Relaxed surfaces of Sc3V7C8 (I4/m)

Miller indices refer to the conventional cell with roughly a = 13.6 Å, c = 8.4 Å. A slab's termination, or an adsorbate's site, needn't be the most stable one. Unless it was free, the lattice is the bulk crystal's, which may come from another functional.

A (110) slab (64 C, 24 Sc and 56 V atoms), relaxed in r2SCAN with the first 72 atoms held:
144
Lattice="8.2964 0 0 4.1482 9.7304 0 0 0 33.446" pbc="T T F"
Sc 8.296 0.025 12.331
Sc 2.074 4.865 12.34
Sc 6.222 4.865 12.34
Sc 8.296 9.706 12.348
C 4.148 2.019 13.297
C 8.296 2.087 13.257
V 2.042 2.192 13.326
V 6.254 2.192 13.326
C 6.226 6.869 13.331
C 10.367 6.869 13.331
V 4.148 7.012 13.339
V 8.296 7.009 13.387
C 4.148 8.668 14.248
C 2.078 3.874 14.344
C 6.218 3.874 14.344
C 8.296 8.721 14.36
V 4.148 3.818 14.484
V 8.296 3.866 14.487
V 6.282 8.672 14.502
V 10.31 8.672 14.502
V 4.148 1.028 14.979
V 6.19 5.851 15.013
V 10.403 5.851 15.013
C 4.148 5.783 15.118
Sc 8.296 0.939 15.158
C 2.156 0.984 15.175
C 6.141 0.984 15.175
C 8.296 5.823 15.186
V 2.134 2.703 16.146
V 6.162 2.703 16.146
C 8.296 2.957 16.143
C 4.148 2.845 16.196
V 8.296 7.504 16.177
C 6.304 7.7 16.221
C 10.289 7.7 16.221
Sc 4.148 7.683 16.266
Sc 2.304 0 17.205
Sc 5.992 0 17.205
Sc 4.148 4.857 17.18
Sc 8.296 4.874 17.23
Sc 8.296 2.047 18.144
C 2.156 2.03 18.189
C 6.141 2.03 18.189
V 4.148 2.226 18.233
C 8.296 6.886 18.214
C 4.148 6.773 18.267
V 6.282 7.027 18.264
V 10.31 7.027 18.264
C 4.148 3.908 19.224
C 6.304 8.747 19.235
C 10.289 8.747 19.235
C 8.296 3.948 19.292
Sc 4.148 8.791 19.252
V 2.042 3.879 19.397
V 6.254 3.879 19.397
V 8.296 8.702 19.431
V 2.134 1.059 19.908
V 6.162 1.059 19.908
V 4.148 5.865 19.923
V 8.296 5.913 19.926
C 4.148 1.009 20.05
C 6.226 5.856 20.066
C 10.367 5.856 20.066
C 8.296 1.062 20.162
V 4.148 2.721 21.023
V 8.296 2.718 21.071
C 2.078 2.861 21.079
C 6.218 2.861 21.079
V 6.19 7.539 21.084
V 10.403 7.539 21.084
C 8.296 7.711 21.113
C 4.148 7.643 21.153
Sc 1.796 0.002 7.504
Sc 6.5 0.002 7.504
Sc 8.296 4.864 7.506
Sc 4.148 5.085 7.493
C 1.937 1.96 8.4
Sc 4.148 2.046 8.351
C 6.36 1.96 8.4
C 8.296 6.739 8.415
C 4.148 6.953 8.444
V 6.188 6.9 8.725
V 10.405 6.9 8.725
V 8.296 2.065 8.754
C 4.148 3.955 9.413
Sc 8.296 8.756 9.439
C 8.296 3.892 9.498
C 6.139 8.74 9.468
C 10.454 8.74 9.468
V 2.087 3.841 9.639
V 6.209 3.841 9.639
V 4.148 8.659 9.724
V 2.064 1.002 10.247
V 6.233 1.002 10.247
V 8.296 5.836 10.245
V 4.148 5.848 10.287
C 4.148 1.041 10.36
C 8.296 1.007 10.38
C 6.224 5.853 10.36
C 10.369 5.853 10.36
V 4.148 2.717 11.312
V 8.296 2.746 11.333
C 2.082 2.861 11.348
C 6.215 2.861 11.348
V 6.27 7.564 11.387
V 10.323 7.564 11.387
C 4.148 7.706 11.41
C 8.296 7.65 11.422
Sc 4.148 0.015 22.102
Sc 2.077 4.852 22.08
Sc 6.219 4.852 22.08
Sc 4.148 9.702 22.086
C 8.296 2.024 23.003
C 4.148 2.077 23.001
V 2.12 2.185 23.017
V 6.177 2.185 23.017
C 6.227 6.875 23.035
C 10.366 6.875 23.035
V 4.148 7.017 23.053
V 8.296 7.024 23.074
C 2.075 3.852 24.104
C 6.222 3.852 24.104
C 4.148 8.705 24.125
C 8.296 8.652 24.121
V 8.296 3.861 24.253
V 6.185 8.689 24.293
V 10.407 8.689 24.293
V 4.148 3.828 24.357
V 8.296 1.04 24.67
V 6.242 5.86 24.676
V 10.351 5.86 24.676
C 8.296 5.768 24.849
C 1.982 0.962 24.929
C 6.314 0.962 24.929
C 4.148 5.782 24.868
Sc 4.148 0.931 24.965
V 2.004 2.67 25.7
V 6.292 2.67 25.7
V 4.148 7.425 25.698
C 6.105 7.58 25.838
C 10.488 7.58 25.838
C 8.296 2.727 25.886
C 4.148 2.884 25.981
Sc 8.296 7.488 26.072

A (110) slab (64 C, 24 Sc and 56 V atoms), relaxed in r2SCAN with the first 76 atoms held:
144
Lattice="8.2964 0 0 4.1482 9.7304 0 0 0 34.3855" pbc="T T F"
Sc 4.148 0.025 12.307
Sc 2.074 4.865 12.315
Sc 6.222 4.865 12.315
Sc 4.148 9.706 12.324
C 4.148 2.087 13.233
C 8.296 2.019 13.273
V 2.106 2.192 13.301
V 6.19 2.192 13.301
C 6.218 6.869 13.306
C 10.374 6.869 13.306
V 8.296 7.012 13.315
V 4.148 7.009 13.363
C 8.296 8.668 14.223
C 2.07 3.874 14.319
C 6.226 3.874 14.319
C 4.148 8.721 14.336
V 8.296 3.818 14.459
V 4.148 3.866 14.462
V 6.162 8.672 14.477
V 10.431 8.672 14.477
V 8.296 1.028 14.954
V 6.254 5.851 14.989
V 10.338 5.851 14.989
Sc 4.148 0.939 15.133
C 8.296 5.783 15.093
C 1.992 0.984 15.15
C 6.304 0.984 15.15
C 4.148 5.823 15.161
V 2.014 2.703 16.122
V 6.282 2.703 16.122
C 4.148 2.957 16.118
C 8.296 2.845 16.171
V 4.148 7.504 16.152
C 6.141 7.7 16.197
Sc 8.296 7.683 16.241
C 10.452 7.7 16.197
Sc 1.844 0 17.18
Sc 6.452 0 17.18
Sc 4.148 4.874 17.205
Sc 8.296 4.857 17.156
Sc 4.148 2.047 18.12
C 1.992 2.03 18.164
C 6.304 2.03 18.164
V 8.296 2.226 18.209
C 8.296 6.773 18.243
C 4.148 6.886 18.189
V 6.162 7.027 18.239
V 10.431 7.027 18.239
C 8.296 3.908 19.2
C 6.141 8.747 19.211
C 10.452 8.747 19.211
Sc 8.296 8.791 19.228
C 4.148 3.948 19.268
V 2.106 3.879 19.372
V 6.19 3.879 19.372
V 4.148 8.702 19.407
V 2.014 1.059 19.884
V 6.282 1.059 19.884
V 4.148 5.913 19.902
V 8.296 5.865 19.899
C 8.296 1.009 20.025
C 6.218 5.856 20.041
C 10.374 5.856 20.041
C 4.148 1.062 20.138
V 4.148 2.718 21.046
V 8.296 2.721 20.998
C 2.07 2.861 21.055
C 6.226 2.861 21.055
V 6.254 7.539 21.06
V 10.338 7.539 21.06
C 8.296 7.643 21.128
C 4.148 7.711 21.088
Sc 8.296 0.025 22.037
Sc 2.074 4.865 22.046
Sc 6.222 4.865 22.046
Sc 8.296 9.706 22.054
Sc 2.358 0.115 7.496
Sc 5.939 0.115 7.496
Sc 8.296 2.182 8.324
C 4.148 6.791 8.4
C 8.296 7.003 8.395
C 2.187 2.042 8.479
C 6.11 2.042 8.479
V 4.148 2.168 8.731
V 6.287 7.011 8.663
V 10.306 7.011 8.663
Sc 4.148 8.794 9.4
C 6.31 8.784 9.437
C 10.283 8.784 9.437
C 4.148 3.886 9.52
C 8.296 3.942 9.543
V 2.074 3.816 9.69
V 6.222 3.816 9.69
V 8.296 8.702 9.713
V 4.148 5.867 10.041
V 8.296 5.849 10.095
V 2.079 1.017 10.23
V 6.217 1.017 10.23
C 8.296 1.056 10.349
C 6.219 5.863 10.257
C 10.374 5.863 10.257
C 4.148 1.026 10.358
V 4.148 2.727 11.347
V 8.296 2.702 11.323
V 6.175 7.553 11.346
V 10.418 7.553 11.346
C 2.07 2.859 11.361
C 6.227 2.859 11.361
C 4.148 7.635 11.382
C 8.296 7.708 11.372
C 4.148 2.02 22.963
C 8.296 2.059 22.955
V 2.026 2.177 22.969
V 6.27 2.177 22.969
C 6.214 6.871 23.04
C 10.378 6.871 23.04
V 4.148 7.013 23.082
V 8.296 6.991 23.064
C 2.075 3.862 23.997
C 6.222 3.862 23.997
V 4.148 3.868 24.084
V 8.296 3.873 24.13
C 4.148 8.674 24.095
C 8.296 8.707 24.095
V 6.252 8.712 24.264
V 10.34 8.712 24.264
V 4.148 1.09 24.651
V 6.199 5.848 24.727
V 10.394 5.848 24.727
C 2.161 1.008 24.872
C 6.135 1.008 24.872
Sc 8.296 0.975 24.912
C 8.296 5.784 24.889
C 4.148 5.746 24.992
V 2.109 2.778 25.633
V 6.187 2.778 25.633
V 8.296 7.523 25.687
C 4.148 2.78 25.84
C 6.356 7.692 25.859
C 10.237 7.692 25.859
C 8.296 2.927 25.964
Sc 4.148 7.612 26.059
Sc 4.148 4.587 26.893
Sc 8.296 4.778 26.886

A (100) slab (64 C, 24 Sc and 56 V atoms), relaxed in r2SCAN with the first 58 atoms held:
144
Lattice="8.2964 0 0 0 13.7609 0 0 0 28.0862" pbc="T T F"
C 2.078 4.763 11.63
C 6.218 4.763 11.63
V 4.148 4.624 11.689
V 0 4.656 11.725
Sc 0 11.649 11.697
C 2.156 11.63 11.654
C 6.141 11.63 11.654
V 4.148 11.46 11.761
V 2.134 2.66 12.077
V 6.162 2.66 12.077
V 2.042 9.468 12.107
V 6.254 9.468 12.107
C 4.148 2.725 12.212
C 0 9.494 12.229
C 4.148 9.57 12.249
C 0 2.842 12.254
C 2.156 0.74 13.045
C 6.141 0.74 13.045
Sc 0 0.784 13.026
C 2.07 7.597 13.031
C 6.226 7.597 13.031
V 4.148 7.692 13.138
V 4.148 0.847 13.215
V 0 7.656 13.17
C 4.148 5.565 13.527
V 2.106 5.687 13.501
V 6.19 5.687 13.501
C 0 5.545 13.603
C 4.148 12.463 13.639
V 2.134 12.598 13.574
V 6.162 12.598 13.574
C 0 12.421 13.756
Sc 4.148 3.452 14.33
Sc 0 10.297 14.342
Sc 0 3.429 14.377
Sc 4.148 10.344 14.365
C 4.148 8.221 14.952
C 4.148 1.335 15.105
V 2.014 8.043 15.134
V 6.282 8.043 15.134
C 0 8.178 15.069
V 2.042 1.193 15.206
V 6.254 1.193 15.206
C 0 1.315 15.181
V 0 6.033 15.493
V 4.148 12.985 15.537
V 0 12.95 15.569
C 1.992 6.14 15.663
Sc 4.148 6.097 15.682
C 6.304 6.14 15.663
C 2.078 13.044 15.676
C 6.218 13.044 15.676
C 4.148 4.038 16.454
C 0 4.156 16.496
C 0 11.071 16.459
C 4.148 11.148 16.479
V 2.106 11.173 16.601
V 6.19 11.173 16.601
Sc 0 3.371 7.45
Sc 0 10.018 7.401
Sc 4.148 3.369 7.476
Sc 4.148 10.143 7.482
C 0 1.359 7.996
C 4.148 1.296 8.137
C 0 8.106 8.237
C 4.148 8.13 8.213
V 2.158 1.218 8.414
V 6.139 1.218 8.414
V 2.084 8.059 8.474
V 6.212 8.059 8.474
Sc 0 12.994 8.64
C 2.075 6.146 8.8
C 6.221 6.146 8.8
V 4.148 12.987 8.815
C 2.171 13.064 8.82
C 6.125 13.064 8.82
V 0 6.201 8.921
V 4.148 6.186 8.927
C 0 10.906 9.42
C 0 4.235 9.51
C 4.148 4.181 9.529
C 4.148 11.027 9.542
V 2.028 4.312 9.68
V 6.268 4.312 9.68
V 2.136 11.114 9.711
V 6.161 11.114 9.711
Sc 0 2.095 10.14
V 4.148 2.33 10.106
V 0 9.107 10.145
C 2.162 2.086 10.184
C 6.134 2.086 10.184
C 2.076 8.975 10.214
C 6.22 8.975 10.214
V 4.148 9.138 10.16
Sc 2.082 6.871 10.95
Sc 6.215 6.871 10.95
Sc 2.299 13.746 10.957
Sc 5.997 13.746 10.957
V 2.008 4.23 16.637
V 6.289 4.23 16.637
V 0 9.188 16.94
V 0 2.248 17.01
V 4.148 2.233 16.976
C 1.996 9.008 17.048
Sc 4.148 8.998 17.022
C 6.301 9.008 17.048
C 2.069 2.123 17.061
C 6.227 2.123 17.061
Sc 1.885 6.871 17.765
Sc 6.411 6.871 17.765
Sc 2.086 13.754 17.752
Sc 6.21 13.754 17.752
C 2.072 11.63 18.538
C 6.224 11.63 18.538
C 1.988 4.758 18.599
C 6.308 4.758 18.599
Sc 4.148 4.722 18.69
V 0 11.484 18.673
V 4.148 11.471 18.696
V 0 4.54 18.758
V 2.006 9.51 18.931
V 6.291 9.51 18.931
V 2.087 2.566 18.959
V 6.209 2.566 18.959
C 4.148 2.572 19.1
C 0 9.598 19.136
C 0 2.681 19.19
C 4.148 9.688 19.221
V 0 0.748 19.734
V 4.148 0.741 19.788
V 0 7.689 19.829
C 2.071 0.767 19.867
C 6.225 0.767 19.867
C 1.998 7.666 19.874
C 6.298 7.666 19.874
V 2.064 12.673 20.231
V 6.232 12.673 20.231
V 2.024 5.802 20.317
V 6.272 5.802 20.317
Sc 4.148 7.838 20.318
C 0 12.586 20.389
C 4.148 12.582 20.403
C 0 5.722 20.48
C 4.148 5.707 20.685

A (101) slab (64 C, 24 Sc and 56 V atoms), relaxed in r2SCAN:
144
Lattice="10.5778 0 0 1.6268 10.4519 0 0 0 28.3009" pbc="T T F"
Sc 2.247 5.013 7.342
V 8.475 10.12 7.728
V 3.159 10.31 7.716
C 6.051 1.275 7.763
C 0.668 1.544 7.782
V 7.667 5.072 7.751
C 6.758 6.761 7.807
C 1.343 6.913 7.81
Sc 5.185 3.344 8
C 3.339 0.035 8.394
C 8.595 0.001 8.429
V 10.528 3.349 8.413
C 9.466 5.221 8.417
C 4.123 5.315 8.411
V 6.059 8.531 8.399
V 11.282 8.588 8.422
Sc 7.76 2.074 8.853
Sc 3.213 7.302 8.894
Sc 8.583 7.27 8.911
Sc 2.429 2.046 8.996
C 1.528 4.127 9.195
C 6.859 4.171 9.206
C 2.335 9.375 9.202
C 7.637 9.297 9.261
V 4.91 0.692 9.399
V 10.175 0.714 9.352
V 5.669 5.933 9.406
V 10.999 5.967 9.418
C 4.34 2.693 9.895
C 9.638 2.714 9.946
C 5.132 7.9 9.93
C 10.433 7.931 9.991
V 3.388 4.43 10.184
V 4.21 9.669 10.188
V 8.685 4.458 10.264
V 9.444 9.66 10.285
V 0.711 3.609 11.042
V 6.012 3.586 10.97
V 1.52 8.825 10.999
V 6.78 8.781 11.047
C 4.247 0.068 11.249
C 9.554 0.115 11.204
C 5.055 5.285 11.252
C 10.343 5.313 11.286
V 3.684 2.044 11.741
V 8.911 2.077 11.724
V 4.44 7.225 11.781
V 9.709 7.238 11.782
C 3.385 9.157 11.928
C 2.56 3.901 11.965
C 7.821 3.908 12.003
C 8.578 9.074 12.004
Sc 0.907 0.787 12.167
Sc 6.091 0.681 12.365
Sc 1.656 5.915 12.357
Sc 6.903 5.915 12.376
C 5.222 2.718 12.732
C 10.523 2.763 12.678
C 11.231 7.846 12.718
C 6.004 7.931 12.757
V 4.134 4.567 12.949
V 4.958 9.805 12.925
V 9.372 4.61 13.011
Sc 10.337 9.873 13.088
C 2.726 1.362 13.38
C 7.854 1.412 13.466
C 3.552 6.474 13.468
C 8.749 6.548 13.496
V 1.818 3.091 13.676
V 7.023 3.093 13.709
V 7.843 8.277 13.703
Sc 2.499 8.408 13.756
Sc 9.705 2.044 14.545
V 4.361 2.175 14.598
V 5.182 7.359 14.592
V 10.387 7.361 14.625
C 3.455 3.904 14.805
C 8.653 3.978 14.833
C 4.351 9.04 14.835
C 9.479 9.09 14.921
Sc 1.868 0.578 15.212
V 2.833 5.842 15.29
V 7.247 0.647 15.376
V 8.071 5.885 15.352
C 6.201 2.521 15.544
C 0.974 2.606 15.583
C 1.682 7.689 15.623
C 6.982 7.734 15.569
Sc 5.301 4.537 15.925
Sc 10.548 4.537 15.944
Sc 6.114 9.771 15.936
Sc 11.297 9.665 16.134
C 3.627 1.378 16.297
C 4.383 6.544 16.298
C 9.645 6.551 16.336
C 8.82 1.295 16.373
V 2.496 3.214 16.519
V 7.764 3.227 16.52
V 3.294 8.375 16.577
V 8.521 8.408 16.56
C 1.862 5.139 17.015
C 7.15 5.167 17.049
C 2.651 10.337 17.097
C 7.958 10.383 17.052
V 10.684 1.626 17.302
V 5.424 1.671 17.254
V 11.494 6.843 17.259
V 6.193 6.866 17.331
V 2.761 0.792 18.016
V 3.52 5.993 18.037
V 7.994 0.783 18.113
V 8.816 6.022 18.117
C 1.771 2.521 18.31
C 7.073 2.552 18.371
C 2.567 7.738 18.355
C 7.865 7.759 18.406
V 1.205 4.485 18.883
V 6.535 4.519 18.895
V 2.03 9.738 18.949
V 7.294 9.76 18.902
C 4.568 1.155 19.04
C 9.87 1.077 19.099
C 5.346 6.281 19.095
C 10.677 6.325 19.106
Sc 9.775 8.405 19.305
Sc 8.991 3.15 19.407
Sc 3.622 3.182 19.39
Sc 4.444 8.378 19.448
C 1.982 -0.001 19.872
V 0.923 1.864 19.879
V 6.146 1.921 19.902
C 8.081 5.136 19.89
C 2.739 5.231 19.884
V 1.677 7.102 19.888
C 8.865 10.417 19.907
Sc 7.02 7.108 20.301
C 10.861 3.539 20.491
C 5.446 3.691 20.494
V 4.538 5.38 20.55
C 11.537 8.908 20.519
C 6.153 9.177 20.538
V 9.045 0.142 20.585
V 3.729 0.331 20.573
Sc 9.957 5.439 20.959
